Relaxed structures from a DFT study of an N dangling bond (backed by two Si) near the interface of SiO2 on Si3N4

They can include metastable forms and reference structures, such as a clean host or a free molecule. Learned potentials proposed many of the starting structures, and made any amorphous part.

A periodic cell (H10N81O75Si97, charge +1), relaxed in HSE06:
263
Lattice="11.3 0 0 0 11.3 0 0.0291 0.0511 25.4063" pbc="T T T"
Si 6.875 8.657 0.237
O 6.333 10.187 0.156
Si 3.225 9.768 0.307
O 10.497 10.596 0.326
O 9.04 5.886 0.374
N 1.835 6.513 0.353
N 10.735 7.888 0.44
Si 9.656 2.234 0.655
O 4.977 5.972 0.794
N 4.211 8.413 0.811
N 1.69 9.299 0.888
O 11.077 2.968 0.953
Si 1.155 2.053 1.066
Si 6.099 4.845 1.054
N 3.793 11.179 1.099
N 8.286 3.063 1.182
Si 3.488 3.847 1.331
Si 5.522 10.937 1.298
Si 10.039 6.629 1.406
N 6.28 1.057 1.673
O 2.555 2.568 1.693
N 5.102 3.543 1.733
N 6.646 8.002 1.834
N 9.291 0.892 1.859
Si 10.642 11.13 1.873
N 11.254 5.549 1.995
Si 1.569 6.173 1.969
Si 7.794 1.611 2.071
N 0.676 0.909 2.226
N 2.735 4.983 2.345
N 7.124 5.32 2.373
Si 5.046 8.446 2.373
Si 8.043 3.922 2.629
Si 1.328 9.218 2.583
Si 5.553 2.204 2.756
N 5.215 10.081 2.812
Si 7.418 6.948 2.93
N 9.174 7.09 2.923
H 10.296 9.068 2.939
N 11.001 9.794 2.868
Si 3.774 11.053 2.89
N 1.499 7.571 3.091
N 7.143 2.624 3.406
Si 11.023 4.669 3.435
H 3.655 6.904 3.475
N 2.399 10.216 3.519
N 4.326 1.301 3.646
N 9.491 3.928 3.566
N 4.436 7.504 3.689
Si 0.716 1.715 3.827
N 0.881 3.449 3.757
H 9.7 1.54 3.875
Si 2.397 4.258 3.853
N 10.469 1.337 4.495
Si 9.705 6.737 4.565
N 6.862 7.31 4.581
N 2.45 5.688 4.728
N 11.191 5.989 4.665
Si 1.368 6.929 4.728
N 1.957 1.162 4.913
N 3.435 3.537 5.006
Si 3.531 1.875 5.108
Si 8.874 3.982 5.139
Si 1.908 10.732 5.103
Si 5.268 7.203 5.156
N 8.56 5.56 5.272
N 0.343 10.407 5.683
Si 10.292 0.269 5.769
N 9.277 7.811 5.85
Si 3.323 5.002 5.962
N 4.887 5.67 6.024
Si 7.812 6.869 5.951
N 8.45 2.797 6.236
N 1.877 7.716 6.205
N 3.08 10.156 6.249
H 10.52 2.704 6.258
N 8.921 10.684 6.29
N 9.827 3.413 6.507
N 5.092 8.285 6.54
H 5.569 10.676 6.452
N 4.182 1.535 6.68
Si 3.38 8.531 6.787
Si 9.301 9.096 6.916
Si 4.29 11.138 6.981
N 10.731 0.865 7.3
N 2.29 5.184 7.365
Si 5.811 5.277 7.429
N 7.016 6.567 7.412
Si 0.369 10.65 7.386
N 6.085 3.531 7.593
Si 7.481 2.494 7.672
Si 1.849 6.813 7.726
N 7.709 9.17 7.766
Si 8.002 10.906 7.788
N 6.813 0.876 7.937
Si 6.333 8.148 7.863
N 10.761 9.31 7.961
Si 4.661 2.55 8.066
N 1.622 0.237 8.158
N 0.524 3.194 8.175
Si 10.183 3.73 8.272
N 3.196 7.69 8.308
Si 0.51 1.508 8.419
Si 1.932 4.074 8.598
N 8.86 2.741 8.719
N 4.212 10.861 8.707
N 4.925 5.522 8.849
N 3.226 3.071 8.85
N 0.623 6.997 8.93
N 8.884 11.179 9.239
Si 5.66 0.382 9.251
Si 0.254 8.635 9.305
N 10.183 4.993 9.388
Si 4.306 7.001 9.434
Si 2.593 10.986 9.444
N 5.619 8.14 9.465
H 5.292 4.972 9.616
Si 9.395 1.462 9.712
N 5.088 1.886 9.686
H 9.282 5.152 9.818
N 1.697 9.566 9.865
N 11.099 1.328 9.996
N 1.655 4.803 10.137
Si 0.238 5.781 10.14
N 6.455 10.647 10.306
Si 3.551 2.305 10.404
N 2.409 1 10.674
Si 8.039 11.151 10.73
N 10.906 8.699 10.887
Si 5.852 9.133 10.851
N 3.831 6.473 11.008
H 8.786 7.083 10.982
N 8.417 1.538 11.08
Si 2.89 5.007 11.331
Si 0.658 0.861 11.4
Si 1.179 9.212 11.467
N 3.651 3.475 11.693
Si 9.954 7.553 11.743
N 11.136 6.249 11.778
O 7.032 8.727 11.918
N 4.451 9.153 11.906
Si 3.75 7.612 12.305
N 0.96 10.674 12.278
N 8.703 10.705 12.272
N 2.022 7.992 12.377
Si 9.079 1.112 12.573
N 10.781 1.56 12.625
O 2.184 5.396 12.748
O 5.604 4.713 12.913
Si 1.115 6.603 12.903
Si 7.418 9.899 13.025
N 6.078 11.03 13.038
Si 4.525 3.517 13.244
N 9.593 8.14 13.307
Si 4.599 10.215 13.319
H 10.163 8.952 13.519
O 3.263 11.111 13.52
O 5.407 2.216 13.566
O 8.036 1.572 13.748
N 4.648 7.021 13.725
Si 1.706 10.731 13.81
Si 6.006 5.934 13.898
O 7.451 6.724 13.872
Si 6.485 1.109 13.977
Si 0.125 1.866 14.158
O 1.203 3.055 14.186
O 0.798 6.873 14.48
Si 8.402 7.905 14.519
O 0.923 0.541 14.642
O 3.599 3.72 14.6
O 1.52 9.395 14.659
N 7.543 9.398 14.665
N 4.824 9.505 14.89
O 10.269 2.17 15.216
Si 4.499 7.874 15.224
O 6.193 5.136 15.305
Si 2.249 3.277 15.421
Si 1.515 7.99 15.44
O 6.338 0.488 15.481
Si 6.252 10.148 15.644
O 3.029 7.566 15.791
O 9.123 7.727 15.946
O 2.422 1.867 16.253
O 5.619 7.367 16.305
O 1.527 4.356 16.444
Si 6.325 5.943 16.698
Si 10.249 1.983 16.816
O 10.501 5.776 16.842
O 0.828 8.225 16.871
O 8.754 1.547 17.159
Si 9.295 6.771 17.236
O 0.089 0.95 17.277
O 7.815 6.085 17.319
O 6.119 9.924 17.251
Si 1.695 0.885 17.38
Si 0.22 4.655 17.406
O 1.972 10.563 17.477
O 10.598 3.352 17.557
O 5.465 5.104 17.731
Si 1.224 9.239 18.089
O 4.678 2.784 18.397
Si 7.968 1.774 18.541
O 7.268 3.233 18.59
Si 5.828 10.753 18.622
O 6.845 0.671 18.682
O 2.265 1.557 18.741
Si 5.8 3.901 18.738
O 9.647 7.504 18.651
O 11.097 9.678 18.721
O 4.381 0.154 18.779
O 0.617 5.092 18.895
Si 3.826 1.632 19.149
O 2.105 8.396 19.186
Si 9.977 8.838 19.536
O 9.043 1.494 19.703
O 8.566 9.577 19.773
O 6.037 9.83 19.942
O 5.75 4.634 20.17
O 3.855 6.58 20.226
Si 0.751 4.976 20.497
Si 2.516 7.478 20.477
O 3.918 2.099 20.691
O 1.847 3.814 20.741
O 1.327 6.444 20.922
Si 7.377 9.846 20.854
O 10.606 8.748 21.045
Si 4.856 5.618 21.084
Si 8.97 0.992 21.236
O 10.663 4.556 21.285
Si 3.144 3.247 21.518
O 7.669 11.328 21.494
O 10.239 0.066 21.605
O 2.877 8.47 21.721
O 8.975 2.409 22.026
O 4.009 4.545 21.963
O 5.817 6.525 21.992
O 7.28 8.718 22.013
Si 10.84 9.962 22.122
Si 10.044 3.561 22.446
O 1.114 10.275 22.363
O 2.671 2.482 22.836
Si 6.823 7.416 22.875
O 11.287 2.707 23.009
Si 2.189 9.228 22.958
O 8.111 6.52 23.302
O 10.137 9.47 23.493
Si 1.409 2.963 23.684
O 9.316 4.328 23.683
O 1.456 4.64 23.773
O 1.281 8.174 23.802
O 3.684 6.57 24
O 3.215 9.856 24.065
Si 8.343 5.378 24.434
N 6.116 7.819 24.391
Si 2.556 5.527 24.583
H 9.621 1.74 24.711
O 1.5 1.91 24.919
O 6.914 4.812 25.012
Si 4.703 7.209 25.122
Si 9.965 9.274 25.076
O 3.372 4.261 25.194
Si 1.092 8.019 25.389
O 8.452 8.889 25.361

A periodic cell (H10N81O75Si97, charge +1), relaxed in HSE06:
263
Lattice="11.3 0 0 0 11.3 0 0.0291 0.0511 25.4063" pbc="T T T"
Si 1.04 7.922 -0.002
O 6.31 10.152 0.191
Si 6.864 8.626 0.263
Si 3.22 9.715 0.321
O 8.979 5.907 0.384
N 1.782 6.449 0.365
O 10.48 10.583 0.363
N 10.716 7.861 0.473
Si 9.594 2.253 0.778
O 5.027 5.901 0.824
N 4.189 8.349 0.83
N 1.677 9.254 0.894
O 11.062 2.925 0.986
Si 1.141 2.015 1.085
Si 6.147 4.762 1.133
N 3.785 11.13 1.117
Si 5.519 10.909 1.341
N 8.291 3.093 1.448
Si 3.491 3.807 1.358
Si 9.997 6.598 1.425
N 6.29 1.018 1.743
O 2.544 2.533 1.714
N 5.096 3.488 1.791
N 9.262 0.859 1.914
N 6.621 7.958 1.851
Si 10.612 11.114 1.917
N 11.185 5.482 2.025
Si 1.512 6.11 1.98
N 0.668 0.872 2.249
Si 7.785 1.586 2.224
N 2.718 4.953 2.356
Si 5.02 8.402 2.383
N 7.096 5.263 2.506
Si 1.292 9.175 2.581
Si 5.528 2.147 2.819
N 5.184 10.031 2.844
N 9.13 7.071 2.927
N 10.976 9.758 2.891
Si 3.739 10.998 2.905
Si 8.004 3.882 2.961
Si 7.375 6.912 2.966
H 10.265 9.039 2.957
N 1.458 7.526 3.087
H 3.649 6.815 3.445
Si 10.977 4.592 3.479
N 2.355 10.172 3.53
N 7.07 2.528 3.582
N 4.284 1.241 3.668
N 4.389 7.456 3.686
Si 0.7 1.681 3.843
N 0.874 3.407 3.76
N 9.506 3.809 3.864
Si 2.374 4.22 3.853
H 9.736 1.894 4.154
N 10.471 1.311 4.524
Si 9.628 6.67 4.542
N 11.143 5.98 4.646
N 6.818 7.344 4.607
N 2.385 5.645 4.742
Si 1.322 6.902 4.721
N 1.934 1.127 4.93
N 3.411 3.503 5.017
Si 3.494 1.838 5.106
Si 5.223 7.181 5.149
Si 1.865 10.705 5.106
N 8.399 5.476 5.191
Si 9.178 4.047 5.595
N 0.295 10.456 5.726
Si 10.257 0.323 5.828
Si 7.762 6.812 5.948
N 9.255 7.72 5.859
Si 3.277 4.969 5.962
N 4.832 5.649 6.015
N 1.815 7.67 6.225
N 3.044 10.09 6.223
N 8.909 10.655 6.238
H 10.962 5.214 6.446
H 5.519 10.631 6.383
N 8.6 2.615 6.524
N 5.023 8.236 6.548
N 4.133 1.48 6.683
N 10.315 4.502 6.743
Si 3.319 8.48 6.791
Si 9.284 9.047 6.868
Si 4.246 11.075 6.946
N 2.263 5.155 7.38
Si 5.741 5.263 7.415
N 6.969 6.505 7.414
Si 0.343 10.587 7.422
N 10.663 0.825 7.467
Si 7.255 2.413 7.534
N 5.971 3.503 7.541
N 7.625 9.095 7.614
Si 7.871 10.804 7.628
Si 1.802 6.771 7.754
Si 6.276 8.083 7.828
N 6.726 0.809 7.867
N 10.745 9.229 7.941
N 1.684 0.168 8.059
Si 4.589 2.494 8.051
N 8.945 2.716 8.117
N 0.611 3.13 8.304
Si 10.338 3.856 8.269
N 3.145 7.66 8.332
Si 0.662 1.47 8.419
Si 1.966 4.079 8.651
N 4.199 10.792 8.677
N 3.239 3.067 8.879
N 4.88 5.503 8.853
N 0.547 6.905 8.956
N 8.837 10.973 9.019
Si 5.611 0.331 9.217
Si 9.599 1.178 9.166
Si 0.22 8.564 9.303
Si 4.29 6.996 9.445
N 5.616 8.12 9.45
Si 2.592 10.934 9.404
H 5.274 4.964 9.615
N 5.079 1.84 9.659
N 10.228 4.75 9.699
N 1.67 9.532 9.83
N 11.166 1.083 9.884
H 9.318 4.947 10.089
N 1.714 4.828 10.18
N 6.476 10.641 10.228
Si 0.249 5.715 10.256
Si 3.569 2.29 10.415
Si 8.072 11.206 10.52
N 2.421 0.978 10.622
N 8.605 1.581 10.592
Si 5.905 9.131 10.815
N 10.904 8.671 10.888
N 3.876 6.493 11.04
H 8.823 7.006 11.054
Si 0.678 0.835 11.343
Si 2.94 5.031 11.361
Si 1.177 9.204 11.446
N 3.671 3.478 11.69
Si 9.985 7.535 11.784
N 11.189 6.259 11.871
O 7.126 8.786 11.861
N 4.522 9.174 11.884
N 8.721 10.874 12.082
Si 9.119 1.298 12.214
N 0.97 10.671 12.243
Si 3.791 7.659 12.315
N 2.061 8.028 12.375
N 10.828 1.657 12.472
O 2.249 5.426 12.784
Si 7.509 10.012 12.913
N 6.135 11.111 12.929
O 5.56 4.782 12.951
Si 1.187 6.639 12.953
O 8.017 1.826 13.318
Si 4.502 3.557 13.255
N 9.624 8.196 13.308
Si 4.68 10.275 13.266
O 3.316 11.131 13.435
O 5.388 2.263 13.544
H 10.227 8.98 13.533
Si 1.76 10.775 13.746
Si 6.569 1.225 13.8
N 4.66 7.109 13.762
Si 6 6.004 13.926
O 7.442 6.809 13.882
Si 0.075 1.892 14.07
O 1.02 3.179 14.289
O 1.018 0.656 14.501
O 0.9 6.938 14.525
Si 8.411 7.997 14.502
O 3.528 3.723 14.571
N 7.637 9.532 14.568
O 1.547 9.485 14.657
N 4.937 9.625 14.858
O 10.137 1.908 15.086
Si 4.572 8.009 15.245
O 6.557 0.631 15.325
O 6.194 5.207 15.328
Si 2.185 3.334 15.429
Si 1.577 8.095 15.467
Si 6.38 10.306 15.562
O 3.104 7.752 15.846
O 9.093 7.831 15.951
O 2.39 1.922 16.241
O 5.686 7.465 16.317
O 1.573 4.45 16.476
Si 10.198 1.964 16.699
Si 6.358 6.021 16.716
O 10.557 5.914 16.821
O 0.841 8.311 16.873
O 8.741 1.555 17.194
O 10.517 3.44 17.197
Si 9.316 6.858 17.225
O 6.236 10.109 17.174
O 0.08 1.031 17.265
Si 0.19 4.701 17.337
O 7.858 6.133 17.312
Si 1.683 0.952 17.385
O 1.959 10.632 17.498
O 5.506 5.19 17.764
Si 1.224 9.302 18.113
O 4.708 2.843 18.38
Si 7.993 1.839 18.585
O 7.307 3.307 18.607
Si 5.865 10.833 18.59
O 4.4 0.208 18.713
O 2.282 1.624 18.729
Si 5.826 3.959 18.748
O 9.661 7.564 18.652
O 6.839 0.773 18.77
O 11.101 9.737 18.754
O 0.469 4.945 18.892
Si 3.851 1.683 19.12
O 2.098 8.43 19.191
Si 9.983 8.88 19.559
O 9.065 1.539 19.748
O 8.567 9.606 19.79
O 6.047 9.856 19.878
O 5.741 4.654 20.194
O 3.812 6.566 20.217
Si 0.698 4.933 20.484
Si 2.474 7.467 20.462
O 3.93 2.124 20.671
O 1.826 3.806 20.736
O 1.267 6.426 20.831
Si 7.354 9.853 20.848
Si 4.816 5.623 21.094
O 10.602 8.762 21.067
Si 8.952 0.996 21.271
O 10.638 4.526 21.32
Si 3.122 3.239 21.514
O 7.645 11.33 21.5
O 10.217 0.064 21.648
O 2.825 8.427 21.731
O 3.975 4.542 21.969
O 5.751 6.549 22.005
O 7.236 8.712 22
O 8.939 2.399 22.084
Si 10.824 9.962 22.164
O 1.101 10.262 22.407
Si 10.027 3.54 22.491
O 2.645 2.444 22.815
Si 6.788 7.409 22.881
O 11.266 2.672 23.038
Si 2.165 9.191 22.981
O 8.051 6.469 23.294
O 10.124 9.452 23.528
Si 1.4 2.921 23.693
O 9.325 4.331 23.722
O 1.461 4.596 23.78
O 1.259 8.13 23.817
O 3.681 6.522 24.048
O 3.208 9.804 24.078
N 6.107 7.791 24.414
Si 8.313 5.354 24.453
Si 2.547 5.477 24.61
H 9.442 1.847 24.81
O 1.499 1.884 24.937
O 6.937 4.715 25.073
Si 9.953 9.26 25.115
O 3.371 4.218 25.221
Si 4.718 7.14 25.163
O 8.438 8.875 25.389

A periodic cell (H10N81O75Si97, net moment 1 μB), relaxed in HSE06:
263
Lattice="11.3 0 0 0 11.3 0 0.0291 0.0511 25.4063" pbc="T T T"
O 6.314 10.168 0.161
Si 6.869 8.644 0.25
Si 3.225 9.743 0.314
O 10.494 10.6 0.334
O 9.016 5.907 0.364
N 1.804 6.486 0.355
N 10.724 7.88 0.441
Si 9.618 2.261 0.716
O 5.009 5.93 0.797
N 4.199 8.38 0.817
N 1.684 9.28 0.882
O 11.073 2.955 0.956
Si 1.148 2.04 1.072
Si 6.136 4.801 1.093
N 3.789 11.158 1.1
N 8.29 3.104 1.326
Si 3.49 3.838 1.34
Si 5.521 10.928 1.312
Si 10.015 6.625 1.412
N 6.282 1.046 1.683
O 2.554 2.556 1.687
N 5.098 3.52 1.748
N 6.63 7.981 1.835
N 9.266 0.882 1.852
Si 10.622 11.139 1.893
N 11.214 5.523 2.003
Si 1.534 6.147 1.975
Si 7.786 1.612 2.138
N 0.679 0.894 2.223
N 2.723 4.975 2.345
N 7.113 5.299 2.437
Si 5.034 8.428 2.38
Si 1.308 9.205 2.577
Si 5.534 2.176 2.775
Si 8.029 3.911 2.831
N 5.202 10.063 2.818
N 9.152 7.113 2.902
H 10.276 9.063 2.947
N 10.987 9.781 2.858
Si 3.757 11.033 2.894
Si 7.395 6.937 2.954
N 1.478 7.556 3.083
N 7.089 2.576 3.474
Si 10.989 4.629 3.451
H 3.63 6.884 3.464
N 2.382 10.195 3.516
N 4.302 1.275 3.65
N 0.878 3.43 3.741
N 9.503 3.867 3.734
N 4.402 7.491 3.687
Si 0.702 1.701 3.834
Si 2.381 4.243 3.85
H 9.712 1.866 4.113
N 10.461 1.289 4.457
Si 9.65 6.712 4.535
N 11.16 6.002 4.641
N 6.822 7.386 4.582
N 2.409 5.669 4.733
Si 1.341 6.924 4.725
N 1.949 1.144 4.91
N 3.423 3.526 5.002
Si 3.513 1.862 5.111
N 8.42 5.548 5.114
Si 1.885 10.719 5.1
Si 5.237 7.209 5.156
Si 9.037 4.024 5.438
N 0.317 10.409 5.672
Si 10.273 0.304 5.779
N 9.259 7.766 5.849
Si 7.777 6.847 5.921
N 8.169 2.659 6
Si 3.301 4.99 5.96
N 4.859 5.668 6.015
N 1.851 7.693 6.216
N 3.06 10.134 6.239
H 10.91 4.946 6.331
N 8.915 10.669 6.268
H 5.542 10.664 6.416
N 10.198 4.29 6.628
N 5.055 8.272 6.553
N 4.159 1.522 6.687
Si 3.347 8.516 6.798
Si 9.288 9.075 6.891
Si 4.271 11.121 6.967
N 10.72 0.839 7.322
N 2.275 5.164 7.371
Si 5.786 5.268 7.418
N 6.994 6.548 7.393
Si 0.345 10.628 7.377
Si 7.437 2.472 7.533
N 6.05 3.53 7.604
Si 1.825 6.786 7.742
N 7.682 9.151 7.726
Si 7.964 10.884 7.73
Si 6.317 8.128 7.845
N 6.78 0.857 7.91
N 10.751 9.274 7.947
N 1.627 0.197 8.133
Si 4.661 2.536 8.072
Si 10.252 3.787 8.222
N 0.583 3.147 8.265
N 3.164 7.68 8.325
Si 0.533 1.484 8.403
N 8.919 2.7 8.471
Si 1.951 4.058 8.626
N 4.206 10.835 8.695
N 4.908 5.528 8.844
N 3.261 3.085 8.875
N 0.579 6.943 8.939
Si 5.652 0.364 9.228
N 8.865 11.145 9.168
Si 0.235 8.596 9.295
Si 4.299 7.003 9.435
Si 2.587 10.962 9.425
Si 9.413 1.434 9.549
N 5.616 8.136 9.459
N 10.215 4.843 9.575
H 5.284 4.973 9.603
N 5.088 1.856 9.693
N 1.686 9.542 9.857
N 11.087 1.25 9.957
H 9.356 4.842 10.103
N 1.7 4.822 10.159
Si 0.238 5.73 10.196
N 6.459 10.645 10.288
Si 3.559 2.293 10.406
N 2.404 0.989 10.657
Si 8.045 11.177 10.66
Si 5.868 9.133 10.834
N 8.446 1.573 10.947
N 10.902 8.677 10.886
N 3.861 6.483 11.026
H 8.796 7.036 11.03
Si 2.921 5.016 11.343
Si 0.649 0.852 11.361
Si 1.171 9.205 11.456
N 3.664 3.471 11.702
N 11.163 6.246 11.832
Si 9.97 7.533 11.761
O 7.053 8.743 11.909
N 4.474 9.163 11.904
N 8.703 10.762 12.214
Si 3.764 7.63 12.308
N 0.949 10.671 12.263
N 2.037 8.009 12.388
Si 9.082 1.175 12.465
N 10.787 1.591 12.58
O 2.229 5.414 12.771
O 5.599 4.735 12.933
Si 1.15 6.613 12.925
Si 7.442 9.938 12.987
N 6.091 11.059 13.017
Si 4.521 3.531 13.247
N 9.607 8.163 13.311
Si 4.618 10.235 13.302
H 10.178 8.977 13.51
O 3.27 11.114 13.501
O 8.035 1.649 13.637
O 5.402 2.236 13.579
N 4.656 7.051 13.745
Si 1.709 10.744 13.782
Si 6.51 1.145 13.934
Si 6.008 5.96 13.909
O 7.453 6.752 13.886
Si 0.112 1.879 14.123
O 1.163 3.093 14.204
O 0.839 6.888 14.504
Si 8.41 7.942 14.512
O 0.942 0.574 14.603
O 3.588 3.729 14.602
N 7.573 9.445 14.636
O 1.517 9.428 14.666
N 4.856 9.547 14.886
O 10.241 2.127 15.184
Si 4.523 7.92 15.234
O 6.198 5.163 15.318
O 6.403 0.534 15.448
Si 2.235 3.295 15.416
Si 1.535 8.025 15.448
Si 6.291 10.197 15.617
O 3.054 7.633 15.817
O 9.112 7.764 15.953
O 2.416 1.883 16.246
O 5.637 7.401 16.32
O 1.534 4.378 16.452
Si 6.335 5.973 16.706
Si 10.241 1.984 16.786
O 10.509 5.809 16.833
O 0.832 8.248 16.876
O 8.755 1.549 17.168
Si 9.301 6.799 17.233
O 6.16 9.977 17.229
O 0.09 0.97 17.27
O 7.827 6.105 17.327
Si 1.695 0.903 17.374
Si 0.212 4.671 17.39
O 10.578 3.373 17.493
O 1.971 10.582 17.485
O 5.479 5.131 17.743
Si 1.225 9.256 18.097
O 4.692 2.801 18.391
Si 7.981 1.793 18.552
O 7.285 3.255 18.596
Si 5.844 10.776 18.611
O 6.845 0.705 18.708
O 2.274 1.576 18.731
Si 5.812 3.919 18.741
O 9.658 7.52 18.653
O 11.1 9.697 18.733
O 4.391 0.17 18.758
O 0.587 5.076 18.893
Si 3.837 1.647 19.137
O 2.103 8.406 19.19
Si 9.982 8.849 19.545
O 9.055 1.503 19.714
O 8.567 9.582 19.777
O 6.043 9.84 19.924
O 5.752 4.64 20.177
O 3.841 6.572 20.217
Si 0.74 4.969 20.494
Si 2.507 7.476 20.477
O 3.923 2.107 20.681
O 1.846 3.814 20.728
O 1.313 6.442 20.907
Si 7.373 9.846 20.855
Si 4.844 5.62 21.085
O 10.606 8.751 21.053
Si 8.972 0.992 21.246
O 10.658 4.546 21.286
Si 3.137 3.245 21.514
O 7.668 11.328 21.493
O 10.239 0.062 21.612
O 2.87 8.458 21.723
O 8.969 2.407 22.037
O 4.001 4.543 21.959
O 5.793 6.54 21.988
O 7.267 8.715 22.009
Si 10.839 9.959 22.141
O 1.116 10.265 22.371
Si 10.044 3.557 22.459
O 2.661 2.469 22.823
Si 6.81 7.412 22.882
O 11.287 2.697 23.005
Si 2.187 9.212 22.97
O 8.086 6.494 23.287
O 10.134 9.468 23.505
Si 1.408 2.952 23.689
O 9.324 4.337 23.684
O 1.461 4.628 23.762
O 1.276 8.155 23.801
O 3.683 6.551 24.019
O 3.218 9.836 24.067
Si 8.333 5.369 24.44
N 6.112 7.805 24.398
Si 2.549 5.511 24.596
H 9.518 1.837 24.748
O 1.498 1.903 24.919
O 6.929 4.766 25.03
Si 4.712 7.174 25.144
Si 9.96 9.279 25.095
O 3.363 4.245 25.199
Si 1.08 8.002 25.392
O 8.443 8.893 25.359
